Relaxed surfaces of Be2AsI (P-3m1)

Miller indices refer to the conventional cell with roughly a = 3.8 Å, c = 12.9 Å. A slab's termination, or an adsorbate's site, needn't be the most stable one. Unless it was free, the lattice is the bulk crystal's, which may come from another functional.

A (01-13) slab (10 As, 20 Be and 10 I atoms), relaxed in r2SCAN+rVV10 with the first 22 atoms held:
40
Lattice="3.7745 0 0 -1.8872 16.2732 0 0 0 29.8222" pbc="T T F"
I 0 13.155 12.11
Be 1.887 4.023 12.179
Be 1.887 14.78 12.248
Be 0 1.886 12.426
Be 1.887 7.403 12.357
I 0 9.028 12.495
As 1.887 2.124 13.612
As 1.887 5.755 13.601
I 1.887 15.124 14.718
Be 0 5.993 14.787
Be 1.887 0.477 14.856
Be 1.887 3.856 15.035
Be 0 9.372 14.966
I 1.887 10.998 15.104
As 0 4.094 16.221
As 0 7.724 16.21
I 1.887 0.821 17.327
Be 1.887 7.962 17.396
Be 0 2.446 17.465
Be 0 5.826 17.644
Be 1.887 11.342 17.574
I 0 12.968 17.712
I 0 5.346 7.087
As 1.887 1.712 8.05
Be 0 1.879 9.203
Be 0 5.671 9.302
Be 1.887 3.191 9.582
Be 1.887 0.49 9.899
I 1.887 7.235 9.878
As 0 3.914 10.727
As 0 0.195 10.979
As 1.887 9.654 18.843
As 1.887 5.935 19.096
I 0 2.614 19.944
Be 0 9.358 19.923
Be 0 6.658 20.24
Be 1.887 4.178 20.52
Be 1.887 7.97 20.619
As 0 8.137 21.772
I 1.887 4.503 22.735

A (01-13) slab (10 As, 20 Be and 10 I atoms), relaxed in r2SCAN+rVV10 with the first 14 atoms held:
40
Lattice="3.7745 0 0 -1.8872 16.2732 0 0 0 27.2136" pbc="T T F"
I 0 9.215 12.11
Be 1.887 0.083 12.179
Be 1.887 10.84 12.248
Be 1.887 3.463 12.357
Be 1.887 14.22 12.426
I 0 5.088 12.495
As 1.887 1.815 13.601
As 0 14.458 13.612
I 1.887 11.185 14.718
Be 0 2.053 14.787
Be 0 12.81 14.856
Be 0 5.433 14.966
Be 0 16.19 15.035
I 1.887 7.058 15.104
I 0 1.468 7.068
As 0 14.203 8.018
As 0 10.65 8.17
Be 1.887 11.185 9.06
Be 1.887 14.394 9.121
I 1.887 7.28 9.174
Be 0 1.711 9.286
Be 0 8.8 9.269
Be 0 12.506 9.64
Be 0 15.5 9.68
I 1.887 3.244 9.901
As 1.887 16.255 10.776
As 1.887 12.541 10.973
As 0 3.732 16.241
As 0 0.019 16.438
I 0 13.029 17.312
Be 1.887 0.774 17.534
Be 1.887 3.767 17.573
Be 1.887 7.474 17.945
Be 1.887 14.562 17.928
I 0 8.993 18.04
Be 0 1.879 18.093
Be 0 5.088 18.153
As 1.887 5.623 19.043
As 1.887 2.07 19.196
I 1.887 14.805 20.146

A (11-22) slab (12 As, 24 Be and 12 I atoms), relaxed in r2SCAN+rVV10 with the first 18 atoms held:
48
Lattice="6.5375 0 0 0 13.524 0 0 0 25.9818" pbc="T T F"
Be 4.358 8.04 11.103
Be 5.448 1.797 11.254
I 1.09 2.963 11.593
As 4.358 10.023 11.68
Be 2.179 10.527 11.826
Be 4.358 12.307 12.344
As 2.179 12.811 12.49
I 5.448 6.348 12.577
Be 1.09 7.514 12.916
Be 2.179 1.27 13.066
I 4.358 2.436 13.405
As 1.09 9.496 13.492
Be 5.448 10 13.638
Be 1.09 11.781 14.156
As 5.448 12.285 14.302
I 2.179 5.821 14.389
Be 4.358 6.987 14.728
Be 5.448 0.743 14.878
I 1.939 7.845 6.915
As 4.281 10.879 7.799
Be 2.538 9.707 8.209
As 2.191 0.383 8.64
Be 2.301 11.768 8.565
Be 4.167 12.756 8.798
I 5.328 7.251 8.96
Be 0.934 8.232 9.106
Be 3.91 1.148 9.637
I 4.489 3.397 9.583
As 1.034 10.37 9.774
Be 5.307 10.715 9.794
Be 1.232 13.132 10.501
As 5.471 13.278 10.572
I 2.159 6.824 10.76
I 1.109 1.96 15.222
As 4.335 9.03 15.409
Be 2.037 9.176 15.481
Be 4.499 11.593 16.188
As 2.234 11.937 16.208
Be 5.896 7.635 16.345
I 5.317 5.386 16.399
Be 2.335 0.552 16.876
I 4.478 1.533 17.021
Be 5.639 9.551 17.184
As 1.078 8.4 17.342
Be 0.968 10.539 17.416
Be 0.731 12.6 17.773
As 5.526 11.428 18.183
I 1.33 0.939 19.066

A (0001) slab (2 As, 4 Be and 2 I atoms), relaxed in r2SCAN+rVV10 with the first 4 atoms held:
8
Lattice="3.7745 0 0 -1.8872 3.2688 0 0 0 23.7413" pbc="T T F"
As 1.887 1.09 10.419
Be 0 2.179 10.944
Be 1.887 1.09 12.798
As 0 2.179 13.322
I 0 2.179 7.076
Be 1.887 1.09 8.342
Be 0 2.179 15.399
I 1.887 1.09 16.665

A (10-10) slab (8 As, 16 Be and 8 I atoms), relaxed in r2SCAN+rVV10 with the first 16 atoms held:
32
Lattice="3.7745 0 0 0 12.9866 0 0 0 25.1759" pbc="T T F"
As 0 1.452 10.409
Be 0 3.517 10.409
I 0 8.256 10.409
Be 0 12.06 10.409
Be 1.887 0.927 11.498
I 1.887 4.731 11.498
Be 1.887 9.47 11.498
As 1.887 11.535 11.498
As 1.887 1.452 13.678
Be 1.887 3.517 13.678
I 1.887 8.256 13.678
Be 1.887 12.06 13.678
Be 0 0.927 14.767
I 0 4.731 14.767
Be 0 9.47 14.767
As 0 11.535 14.767
As 1.887 1.282 6.771
I 1.887 8.096 6.914
Be 0 0.276 7.105
Be 1.887 12.209 7.641
Be 0 9.142 7.957
I 0 4.497 8.283
As 0 11.288 8.273
Be 1.887 1.636 8.924
Be 1.887 11.35 16.252
As 0 1.698 16.903
I 0 8.49 16.892
Be 0 3.845 17.219
Be 1.887 0.778 17.535
Be 0 12.711 18.071
I 1.887 4.891 18.262
As 1.887 11.705 18.405

A (0001) slab (4 As, 8 Be and 4 I atoms), relaxed in r2SCAN+rVV10 with the first 10 atoms held:
16
Lattice="3.7745 0 0 -1.8872 3.2688 0 0 0 36.7279" pbc="T T F"
Be 0 2.179 10.944
Be 1.887 1.09 12.798
As 0 2.179 13.322
Be 0 2.179 15.387
I 1.887 1.09 16.601
I 0 2.179 20.127
Be 1.887 1.09 21.341
As 1.887 1.09 23.406
Be 0 2.179 23.93
Be 1.887 1.09 25.784
I 0 2.179 7.047
Be 1.887 1.09 8.31
As 1.887 1.09 10.387
As 0 2.179 26.341
Be 0 2.179 28.418
I 1.887 1.09 29.681
